Relaxed structures from a DFT study of Ru(Me-amd)2(CO)2 adsorbed on Ru(10-11)

They can include metastable forms and reference structures, such as a clean host or a free molecule. Learned potentials proposed many of the starting structures, and made any amorphous part.

A slab (C10H18N4O2Ru97), relaxed in rev-vdW-DF2 with the first 48 atoms held:
131
Lattice="12.7002 0 0 -2.2867 12.4927 0 0 0 25" pbc="T T F"
Ru -0.196 1.928 6
Ru 6.154 1.928 6
Ru 1.54 4.01 6
Ru 7.89 4.01 6
Ru 3.275 6.092 6
Ru 9.625 6.092 6
Ru -1.339 8.174 6
Ru 5.011 8.174 6
Ru 0.396 10.256 6
Ru 6.746 10.256 6
Ru 2.132 12.338 6
Ru 8.482 12.338 6
Ru 2.401 1.528 6.343
Ru 8.751 1.528 6.343
Ru 4.136 3.61 6.343
Ru 10.486 3.61 6.343
Ru -0.478 5.692 6.343
Ru 5.872 5.692 6.343
Ru 1.257 7.774 6.343
Ru 7.607 7.774 6.343
Ru 2.993 9.856 6.343
Ru 9.343 9.856 6.343
Ru -1.622 11.938 6.343
Ru 4.728 11.938 6.343
Ru 4.419 1.61 8.058
Ru 10.769 1.61 8.058
Ru -0.196 3.692 8.058
Ru 6.154 3.692 8.058
Ru 1.54 5.774 8.058
Ru 7.89 5.774 8.058
Ru 3.275 7.856 8.058
Ru 9.625 7.856 8.058
Ru -1.339 9.939 8.058
Ru 5.011 9.939 8.058
Ru 0.396 12.021 8.058
Ru 6.746 12.021 8.058
Ru 0.665 1.21 8.401
Ru 7.015 1.21 8.401
Ru 2.401 3.292 8.401
Ru 8.751 3.292 8.401
Ru 4.136 5.374 8.401
Ru 10.486 5.374 8.401
Ru -0.478 7.456 8.401
Ru 5.872 7.456 8.401
Ru 1.257 9.539 8.401
Ru 7.607 9.539 8.401
Ru 2.993 11.621 8.401
Ru 9.343 11.621 8.401
Ru 9.019 1.302 10.142
Ru 4.406 3.383 10.146
Ru 10.748 3.381 10.15
Ru 6.146 5.459 10.145
Ru 1.543 7.542 10.146
Ru 7.876 7.54 10.141
Ru 3.277 9.625 10.146
Ru 9.616 9.625 10.144
Ru 5.001 11.717 10.138
Ru 2.672 1.3 10.156
Ru -0.205 5.467 10.155
Ru -1.341 11.705 10.176
Ru 5.267 0.884 10.472
Ru 11.652 0.866 10.524
Ru 0.648 2.959 10.512
Ru 7.006 2.975 10.467
Ru 2.396 5.063 10.466
Ru 8.737 5.057 10.461
Ru 4.136 7.145 10.474
Ru 10.483 7.159 10.467
Ru -0.495 9.228 10.463
Ru 5.866 9.245 10.488
Ru 1.249 11.318 10.466
Ru 7.617 11.329 10.524
Ru 7.266 0.97 12.125
Ru 2.719 3.067 12.133
Ru 9.018 3.051 12.123
Ru 4.438 5.124 12.139
Ru -0.145 7.241 12.129
Ru 6.165 7.199 12.136
Ru 1.57 9.282 12.13
Ru 7.89 9.26 12.126
Ru 3.305 11.349 12.134
Ru 0.988 0.955 12.247
Ru 10.771 5.17 12.159
Ru 9.655 11.304 12.251
Ru 3.623 0.597 12.413
Ru 5.28 2.666 12.419
Ru 7.011 4.741 12.419
Ru 2.403 6.828 12.427
Ru 8.715 6.82 12.408
Ru 10.47 8.811 12.414
Ru 4.122 8.893 12.424
Ru 9.845 0.579 12.496
Ru 11.653 2.726 12.526
Ru 0.68 4.795 12.451
Ru -0.417 10.94 12.481
Ru 5.893 10.972 12.498
C 11.721 4.293 13.841
N 1.096 0.517 14.279
Ru 11.738 0.729 14.31
N 10.134 11.205 14.315
C -1.141 11.541 14.381
N 9.614 0.562 14.579
N 6.228 10.97 14.578
H 9.323 2.66 14.701
H 4.974 9.29 14.717
H 10.23 9.128 14.816
H 3.067 1.055 14.882
H 8.624 9.893 14.932
H 7.859 1.678 15.043
H 1.843 2.355 14.952
O 11.697 4.605 14.997
C 2.01 1.285 15.13
C 9.693 10.064 15.107
C 8.951 1.75 15.194
C 6.855 11.896 15.245
C 5.713 9.82 15.337
H -0.339 9.858 15.47
C -0.341 10.954 15.525
H 0.705 11.28 15.465
H 6.522 9.105 15.564
C 11.848 1.74 15.867
H 1.84 1.059 16.195
H 9.879 10.231 16.183
H 9.17 1.831 16.27
H 5.222 10.134 16.27
H -0.751 11.26 16.508
C 7.059 11.817 16.735
O 11.91 2.322 16.875
H 7.399 10.813 17.025
H 10.096 0.051 17.063
H 6.12 12.01 17.28

A slab (C10H18N4O2Ru97), relaxed in rev-vdW-DF2 with the first 48 atoms held:
131
Lattice="12.7002 0 0 -2.2867 12.4927 0 0 0 25" pbc="T T F"
Ru -0.196 1.928 6
Ru 6.154 1.928 6
Ru 1.54 4.01 6
Ru 7.89 4.01 6
Ru 3.275 6.092 6
Ru 9.625 6.092 6
Ru -1.339 8.174 6
Ru 5.011 8.174 6
Ru 0.396 10.256 6
Ru 6.746 10.256 6
Ru 2.132 12.338 6
Ru 8.482 12.338 6
Ru 2.401 1.528 6.343
Ru 8.751 1.528 6.343
Ru 4.136 3.61 6.343
Ru 10.486 3.61 6.343
Ru -0.478 5.692 6.343
Ru 5.872 5.692 6.343
Ru 1.257 7.774 6.343
Ru 7.607 7.774 6.343
Ru 2.993 9.856 6.343
Ru 9.343 9.856 6.343
Ru -1.622 11.938 6.343
Ru 4.728 11.938 6.343
Ru 4.419 1.61 8.058
Ru 10.769 1.61 8.058
Ru -0.196 3.692 8.058
Ru 6.154 3.692 8.058
Ru 1.54 5.774 8.058
Ru 7.89 5.774 8.058
Ru 3.275 7.856 8.058
Ru 9.625 7.856 8.058
Ru -1.339 9.939 8.058
Ru 5.011 9.939 8.058
Ru 0.396 12.021 8.058
Ru 6.746 12.021 8.058
Ru 0.665 1.21 8.401
Ru 7.015 1.21 8.401
Ru 2.401 3.292 8.401
Ru 8.751 3.292 8.401
Ru 4.136 5.374 8.401
Ru 10.486 5.374 8.401
Ru -0.478 7.456 8.401
Ru 5.872 7.456 8.401
Ru 1.257 9.539 8.401
Ru 7.607 9.539 8.401
Ru 2.993 11.621 8.401
Ru 9.343 11.621 8.401
Ru 4.416 3.38 10.12
Ru -0.202 5.467 10.142
Ru 6.146 5.458 10.145
Ru 1.538 7.541 10.144
Ru 7.871 7.547 10.139
Ru 3.272 9.62 10.149
Ru -1.344 11.711 10.144
Ru 4.998 11.715 10.147
Ru 2.679 1.308 10.161
Ru 9.022 1.312 10.166
Ru 10.755 3.376 10.156
Ru 9.615 9.62 10.157
Ru 5.258 0.897 10.478
Ru 11.633 0.915 10.501
Ru 0.653 2.97 10.499
Ru 7.03 2.969 10.495
Ru 2.396 5.039 10.486
Ru 8.751 5.031 10.484
Ru 4.13 7.142 10.476
Ru 10.48 7.167 10.476
Ru -0.489 9.236 10.476
Ru 5.864 9.229 10.479
Ru 1.237 11.312 10.473
Ru 7.601 11.325 10.481
Ru 7.269 0.948 12.135
Ru 4.428 5.135 12.143
Ru 10.763 5.175 12.119
Ru -0.159 7.208 12.135
Ru 6.164 7.206 12.143
Ru 1.575 9.274 12.133
Ru 7.9 9.268 12.126
Ru 3.3 11.354 12.14
Ru 0.993 0.949 12.201
Ru 9.06 3.024 12.248
Ru 9.634 11.334 12.173
Ru 2.651 3.04 12.252
Ru 3.617 0.554 12.431
Ru 5.25 2.675 12.401
Ru 6.988 4.753 12.407
Ru 2.407 6.837 12.426
Ru 8.72 6.826 12.405
Ru 4.131 8.906 12.428
Ru -0.43 10.933 12.413
Ru 5.849 10.97 12.406
Ru 9.886 0.534 12.491
Ru 11.699 2.717 12.498
Ru 0.696 4.822 12.474
Ru 10.48 8.837 12.456
N 0.274 3.492 13.997
N 1.223 1.302 14.232
C 1.515 2.739 14.176
C 9.909 11.182 14.178
Ru 11.888 0.655 14.376
N 8.992 2.879 14.381
N 9.725 0.648 14.557
H 3.264 0.703 14.591
H 7.447 4.285 14.626
H 7.138 11.058 14.621
H 9.099 4.959 14.725
H 11.42 4.542 14.939
O 10.163 10.244 14.896
H -0.291 11.928 14.855
C 2.217 0.507 14.958
C 8.478 4.096 15.01
C 9.306 1.862 15.141
C -0.322 4.083 15.216
H 2.516 4.362 15.18
C 6.863 11.942 15.221
H 3.405 2.841 15.259
C 2.399 3.277 15.298
H 5.763 12.023 15.269
H 0.322 4.867 15.643
H 2.223 0.758 16.033
H -0.498 3.298 15.973
H 8.398 4.04 16.103
C 12.126 0.592 16.23
H 7.269 11.779 16.231
H 1.963 3.068 16.293
C 9.188 1.914 16.646
H 8.132 1.955 16.958
H 9.694 2.803 17.047
H 9.646 1.04 17.113
O 12.305 0.514 17.382

A slab (C10H18N4O2Ru97), relaxed in rev-vdW-DF2 with the first 48 atoms held:
131
Lattice="12.7002 0 0 -2.2867 12.4927 0 0 0 25" pbc="T T F"
Ru -0.196 1.928 6
Ru 6.154 1.928 6
Ru 1.54 4.01 6
Ru 7.89 4.01 6
Ru 3.275 6.092 6
Ru 9.625 6.092 6
Ru -1.339 8.174 6
Ru 5.011 8.174 6
Ru 0.396 10.256 6
Ru 6.746 10.256 6
Ru 2.132 12.338 6
Ru 8.482 12.338 6
Ru 2.401 1.528 6.343
Ru 8.751 1.528 6.343
Ru 4.136 3.61 6.343
Ru 10.486 3.61 6.343
Ru -0.478 5.692 6.343
Ru 5.872 5.692 6.343
Ru 1.257 7.774 6.343
Ru 7.607 7.774 6.343
Ru 2.993 9.856 6.343
Ru 9.343 9.856 6.343
Ru -1.622 11.938 6.343
Ru 4.728 11.938 6.343
Ru 4.419 1.61 8.058
Ru 10.769 1.61 8.058
Ru -0.196 3.692 8.058
Ru 6.154 3.692 8.058
Ru 1.54 5.774 8.058
Ru 7.89 5.774 8.058
Ru 3.275 7.856 8.058
Ru 9.625 7.856 8.058
Ru -1.339 9.939 8.058
Ru 5.011 9.939 8.058
Ru 0.396 12.021 8.058
Ru 6.746 12.021 8.058
Ru 0.665 1.21 8.401
Ru 7.015 1.21 8.401
Ru 2.401 3.292 8.401
Ru 8.751 3.292 8.401
Ru 4.136 5.374 8.401
Ru 10.486 5.374 8.401
Ru -0.478 7.456 8.401
Ru 5.872 7.456 8.401
Ru 1.257 9.539 8.401
Ru 7.607 9.539 8.401
Ru 2.993 11.621 8.401
Ru 9.343 11.621 8.401
Ru 4.405 3.385 10.142
Ru 6.136 5.465 10.131
Ru 1.539 7.548 10.113
Ru 3.27 9.622 10.144
Ru 9.614 9.624 10.134
Ru -1.34 11.705 10.141
Ru 4.994 11.713 10.141
Ru 2.676 1.292 10.151
Ru 9.02 1.286 10.152
Ru 10.759 3.398 10.162
Ru -0.202 5.477 10.159
Ru 7.893 7.54 10.18
Ru 5.269 0.897 10.478
Ru 11.62 0.91 10.476
Ru 0.635 2.984 10.488
Ru 7.001 2.981 10.465
Ru 2.382 5.061 10.478
Ru 8.741 5.072 10.522
Ru 4.154 7.134 10.485
Ru 10.474 7.137 10.521
Ru -0.485 9.206 10.486
Ru 5.874 9.207 10.475
Ru 1.252 11.303 10.473
Ru 7.602 11.336 10.471
Ru 0.991 0.934 12.133
Ru 7.311 0.938 12.134
Ru 2.708 3.021 12.137
Ru 9.043 3.004 12.145
Ru 4.4 5.103 12.124
Ru 1.565 9.3 12.139
Ru 7.894 9.35 12.116
Ru 3.291 11.364 12.14
Ru 9.676 11.366 12.124
Ru 10.825 5.14 12.216
Ru -0.213 7.222 12.21
Ru 6.206 7.208 12.154
Ru 3.542 0.574 12.425
Ru 5.251 2.627 12.4
Ru 11.681 2.578 12.444
Ru 0.747 4.726 12.436
Ru 2.389 6.846 12.39
Ru 4.115 8.915 12.41
Ru -0.472 10.995 12.425
Ru 5.841 10.984 12.408
Ru 9.894 0.499 12.454
Ru 6.995 4.656 12.548
Ru 10.517 8.978 12.472
Ru 8.744 6.88 12.706
C 9.819 2.95 13.998
N 6.958 6.929 14.079
N 10.246 7.698 14.051
N 11.254 5.522 14.236
C -1.197 6.958 14.166
Ru 9.278 4.774 14.447
C 6.377 5.651 14.41
O 10.542 2.036 14.469
H 0.655 4.992 14.469
N 7.22 4.553 14.624
H 7.066 8.946 14.688
H 4.409 6.479 14.764
H -0.571 3.692 14.869
C -0.376 4.768 14.897
H 5.697 3.102 15.04
H 4.5 4.734 15.026
C 5.051 5.674 15.145
H 0.76 7.077 15.118
C 6.67 7.993 15.063
H -0.126 8.594 15.085
H 8.953 9.003 15.069
H 7.385 2.562 15.246
C -0.241 7.511 15.224
H 5.586 8.134 15.191
C 9.807 8.364 15.294
C 6.701 3.406 15.387
H 10.598 9.011 15.699
H -0.279 5.071 15.954
H 7.122 7.751 16.041
H 9.529 7.614 16.055
H 5.223 5.836 16.227
C 9.54 4.694 16.293
H -0.604 7.314 16.25
H 6.65 3.662 16.459
O 9.743 4.625 17.44

A slab (C10H18N4O2Ru97), relaxed in rev-vdW-DF2 with the first 48 atoms held:
131
Lattice="12.7002 0 0 -2.2867 12.4927 0 0 0 25" pbc="T T F"
Ru -0.196 1.928 6
Ru 6.154 1.928 6
Ru 1.54 4.01 6
Ru 7.89 4.01 6
Ru 3.275 6.092 6
Ru 9.625 6.092 6
Ru -1.339 8.174 6
Ru 5.011 8.174 6
Ru 0.396 10.256 6
Ru 6.746 10.256 6
Ru 2.132 12.338 6
Ru 8.482 12.338 6
Ru 2.401 1.528 6.343
Ru 8.751 1.528 6.343
Ru 4.136 3.61 6.343
Ru 10.486 3.61 6.343
Ru -0.478 5.692 6.343
Ru 5.872 5.692 6.343
Ru 1.257 7.774 6.343
Ru 7.607 7.774 6.343
Ru 2.993 9.856 6.343
Ru 9.343 9.856 6.343
Ru -1.622 11.938 6.343
Ru 4.728 11.938 6.343
Ru 4.419 1.61 8.058
Ru 10.769 1.61 8.058
Ru -0.196 3.692 8.058
Ru 6.154 3.692 8.058
Ru 1.54 5.774 8.058
Ru 7.89 5.774 8.058
Ru 3.275 7.856 8.058
Ru 9.625 7.856 8.058
Ru -1.339 9.939 8.058
Ru 5.011 9.939 8.058
Ru 0.396 12.021 8.058
Ru 6.746 12.021 8.058
Ru 0.665 1.21 8.401
Ru 7.015 1.21 8.401
Ru 2.401 3.292 8.401
Ru 8.751 3.292 8.401
Ru 4.136 5.374 8.401
Ru 10.486 5.374 8.401
Ru -0.478 7.456 8.401
Ru 5.872 7.456 8.401
Ru 1.257 9.539 8.401
Ru 7.607 9.539 8.401
Ru 2.993 11.621 8.401
Ru 9.343 11.621 8.401
Ru 2.682 1.304 10.138
Ru 9.024 1.292 10.146
Ru -0.208 5.447 10.117
Ru 6.144 5.469 10.145
Ru 7.891 7.549 10.146
Ru 9.616 9.625 10.138
Ru -1.35 11.71 10.145
Ru 5.006 11.706 10.149
Ru 4.407 3.374 10.152
Ru 10.765 3.392 10.178
Ru 1.54 7.536 10.156
Ru 3.26 9.624 10.153
Ru 5.27 0.901 10.472
Ru 11.621 0.908 10.484
Ru 0.663 2.984 10.502
Ru 7.008 2.976 10.47
Ru 2.371 5.063 10.472
Ru 8.766 5.056 10.489
Ru 4.125 7.149 10.48
Ru 10.508 7.12 10.517
Ru -0.483 9.222 10.485
Ru 5.863 9.227 10.477
Ru 1.25 11.315 10.48
Ru 7.611 11.304 10.475
Ru 0.973 0.953 12.141
Ru 7.309 0.951 12.14
Ru 9.01 3.013 12.13
Ru 4.466 5.129 12.119
Ru 6.161 7.218 12.131
Ru 1.57 9.293 12.148
Ru 7.918 9.298 12.146
Ru 3.286 11.372 12.145
Ru 9.656 11.378 12.137
Ru 2.724 3.075 12.215
Ru -0.178 7.216 12.197
Ru 10.767 5.093 12.252
Ru 9.864 0.549 12.411
Ru 3.55 0.59 12.42
Ru 5.314 2.644 12.429
Ru 7.007 4.744 12.404
Ru 8.713 6.825 12.411
Ru 4.141 8.929 12.425
Ru -0.468 11.023 12.412
Ru 5.863 10.982 12.421
Ru 11.62 2.599 12.499
Ru 0.688 4.668 12.49
Ru 10.489 8.935 12.467
Ru 2.453 6.794 12.556
N 2.165 4.195 13.928
C -0.775 7.704 14.105
C 2.862 5.445 14.246
H 9.448 6.87 14.332
N 10.629 5.098 14.413
N 11.356 2.861 14.55
N 1.971 6.509 14.58
O -1.458 8.632 14.557
H 12.081 0.902 14.747
Ru -0.103 6.007 14.674
H 1.32 2.486 14.812
H 4.666 4.402 14.847
H 8.562 5.37 14.887
C 9.518 5.919 14.923
C 1.907 3.356 15.121
C 10.853 3.924 15.146
C 4.091 5.294 15.134
H 4.761 6.159 15.06
H 3.461 7.905 15.229
C 11.568 1.652 15.36
H 1.763 8.415 15.417
C 2.448 7.561 15.493
H 2.857 3 15.551
H 10.604 1.228 15.688
H 1.353 3.926 15.891
H 9.695 6.304 15.94
H 12.186 1.858 16.25
H 3.778 5.183 16.19
C -0.182 6.242 16.529
H 2.445 7.191 16.533
H 9.419 3.306 16.607
C 10.386 3.839 16.575
H 10.255 4.819 17.037
H 11.092 3.273 17.193
O -0.206 6.427 17.684
